Relaxed crystal structures

Re4Ga5Si3 (P4mm), relaxed in r2SCAN:
{"group": "P4mm", "cell": {"a": 4.517, "c": 8.117}, "sites": [["Re", "1a", 0, 0, 0.737], ["Re", "1b", 0.5, 0.5, 0.7283], ["Re", "2c", 0.5, 0, 0.2633], ["Ga", "1a", 0, 0, 0.0864], ["Ga", "1b", 0.5, 0.5, 0.0843], ["Ga", "2c", 0.5, 0, 0.9151], ["Ga", "1a", 0, 0, 0.4194], ["Si", "1b", 0.5, 0.5, 0.4114], ["Si", "2c", 0.5, 0, 0.585]]}

Re4Ga3Si5 (P4mm), relaxed in r2SCAN:
{"group": "P4mm", "cell": {"a": 4.513, "c": 7.914}, "sites": [["Re", "1a", 0, 0, 0.738], ["Re", "1b", 0.5, 0.5, 0.7338], ["Re", "2c", 0.5, 0, 0.2658], ["Si", "1a", 0, 0, 0.0934], ["Ga", "1b", 0.5, 0.5, 0.0841], ["Ga", "2c", 0.5, 0, 0.9196], ["Si", "1a", 0, 0, 0.4215], ["Si", "1b", 0.5, 0.5, 0.4168], ["Si", "2c", 0.5, 0, 0.5882]]}

Re5Ga4Si6 (P4/n), relaxed in r2SCAN:
{"group": "P4/n", "origin": 2, "cell": {"a": 7.141, "c": 7.921}, "sites": [["Re", "2c", 0.25, 0.25, 0.7364], ["Re", "8g", 0.4564, 0.652, 0.7338], ["Si", "2c", 0.25, 0.25, 0.0938], ["Ga", "8g", 0.4524, 0.6536, 0.0823], ["Si", "2c", 0.25, 0.25, 0.4212], ["Si", "8g", 0.4495, 0.6497, 0.4138]]}

Re10Ga11Si9 (P4), relaxed in r2SCAN:
{"group": "P4", "cell": {"a": 7.139, "c": 8.043}, "sites": [["Re", "1a", 0, 0, 0.74], ["Re", "4d", 0.1939, 0.3975, 0.7298], ["Re", "1b", 0.5, 0.5, 0.2584], ["Re", "4d", 0.3, 0.0997, 0.2607], ["Si", "1a", 0, 0, 0.0972], ["Ga", "4d", 0.2014, 0.4036, 0.0796], ["Ga", "1b", 0.5, 0.5, 0.9061], ["Ga", "4d", 0.2971, 0.0991, 0.9143], ["Ga", "1a", 0, 0, 0.4221], ["Si", "4d", 0.1991, 0.3971, 0.4105], ["Ga", "1b", 0.5, 0.5, 0.5773], ["Si", "4d", 0.3017, 0.103, 0.5833]]}

Re10Ga11Si9 (P2), relaxed in r2SCAN:
{"group": "P2", "cell": {"a": 7.135, "b": 8.044, "c": 7.147, "beta": 89.86}, "sites": [["Re", "1a", 0, 0.733, 0], ["Re", "2e", 0.1999, 0.7374, 0.3993], ["Re", "2e", 0.3997, 0.7293, 0.8011], ["Re", "1d", 0.5, 0.2625, 0.5], ["Re", "2e", 0.2977, 0.2637, 0.0928], ["Re", "2e", 0.8982, 0.26, 0.2865], ["Si", "1a", 0, 0.0959, 0], ["Ga", "2e", 0.2009, 0.0868, 0.4027], ["Ga", "2e", 0.4037, 0.0824, 0.7997], ["Ga", "1d", 0.5, 0.9145, 0.5], ["Ga", "2e", 0.2972, 0.9159, 0.0992], ["Ga", "2e", 0.9006, 0.917, 0.2981], ["Si", "1a", 0, 0.4186, 0], ["Ga", "2e", 0.1966, 0.4165, 0.4012], ["Si", "2e", 0.4013, 0.4127, 0.7969], ["Si", "1d", 0.5, 0.5845, 0.5], ["Si", "2e", 0.3009, 0.5838, 0.1004], ["Si", "2e", 0.8992, 0.586, 0.3004]]}

ReCo3Si4 (R3), relaxed in r2SCAN:
{"group": "R3", "cell": {"a": 6.417, "c": 7.844}, "sites": [["Re", "3a", 0, 0, 0.14], ["Co", "9b", 0.3507, 0.4325, 0.291], ["Si", "3a", 0, 0, 0.8376], ["Si", "9b", 0.9607, 0.224, 0.3917]]}

VReSi4 (P4/mmm), relaxed in PBEsol:
{"group": "P4/mmm", "cell": {"a": 3.138, "c": 7.678}, "sites": [["Re", "1a", 0, 0, 0], ["V", "1d", 0.5, 0.5, 0.5], ["Si", "2g", 0, 0, 0.3425], ["Si", "2h", 0.5, 0.5, 0.1745]]}

Mo2ReSi6 (Immm), relaxed in r2SCAN:
{"group": "Immm", "cell": {"a": 9.573, "b": 3.19, "c": 7.794}, "sites": [["Re", "2a", 0, 0, 0], ["Mo", "4e", 0.3333, 0, 0], ["Si", "4i", 0, 0, 0.3341], ["Si", "8m", 0.3329, 0, 0.3341]]}

W2ReSi6 (Immm), relaxed in PBEsol:
{"group": "Immm", "cell": {"a": 9.57, "b": 3.189, "c": 7.806}, "sites": [["Re", "2a", 0, 0, 0], ["W", "4e", 0.3336, 0, 0], ["Si", "4i", 0, 0, 0.3334], ["Si", "8m", 0.333, 0, 0.3336]]}

Re10Ga11Si9 (P1), relaxed in r2SCAN:
{"group": "P1", "cell": {"a": 7.142, "b": 7.143, "c": 8.039, "alpha": 89.96, "beta": 90.01, "gamma": 89.95}, "sites": [["Re", "1a", 0, 0, 0.736], ["Re", "1a", 0.2029, 0.4082, 0.7401], ["Re", "1a", 0.8061, 0.6031, 0.7289], ["Re", "1a", 0.4084, 0.797, 0.732], ["Re", "1a", 0.6125, 0.204, 0.732], ["Re", "1a", 0.5124, 0.5049, 0.2658], ["Re", "1a", 0.3028, 0.0943, 0.2551], ["Re", "1a", 0.7105, 0.9041, 0.2662], ["Re", "1a", 0.9018, 0.295, 0.2629], ["Re", "1a", 0.101, 0.7128, 0.263], ["Si", "1a", 0.0055, 0.002, 0.0944], ["Ga", "1a", 0.2075, 0.4051, 0.0857], ["Ga", "1a", 0.8051, 0.5998, 0.0831], ["Ga", "1a", 0.4092, 0.8009, 0.0816], ["Ga", "1a", 0.6024, 0.2026, 0.0819], ["Ga", "1a", 0.5067, 0.502, 0.9136], ["Ga", "1a", 0.3031, 0.1015, 0.912], ["Ga", "1a", 0.7076, 0.9026, 0.9152], ["Ga", "1a", 0.9067, 0.3005, 0.9165], ["Ga", "1a", 0.1046, 0.7045, 0.9163], ["Si", "1a", 0.0061, 0.0051, 0.4183], ["Ga", "1a", 0.2057, 0.4029, 0.4165], ["Si", "1a", 0.8086, 0.6024, 0.4144], ["Si", "1a", 0.4044, 0.7995, 0.4127], ["Si", "1a", 0.6046, 0.2031, 0.4128], ["Si", "1a", 0.5055, 0.4998, 0.5845], ["Ga", "1a", 0.3067, 0.1028, 0.581], ["Si", "1a", 0.7026, 0.9027, 0.5838], ["Si", "1a", 0.908, 0.3028, 0.5856], ["Si", "1a", 0.1069, 0.7048, 0.5858]]}
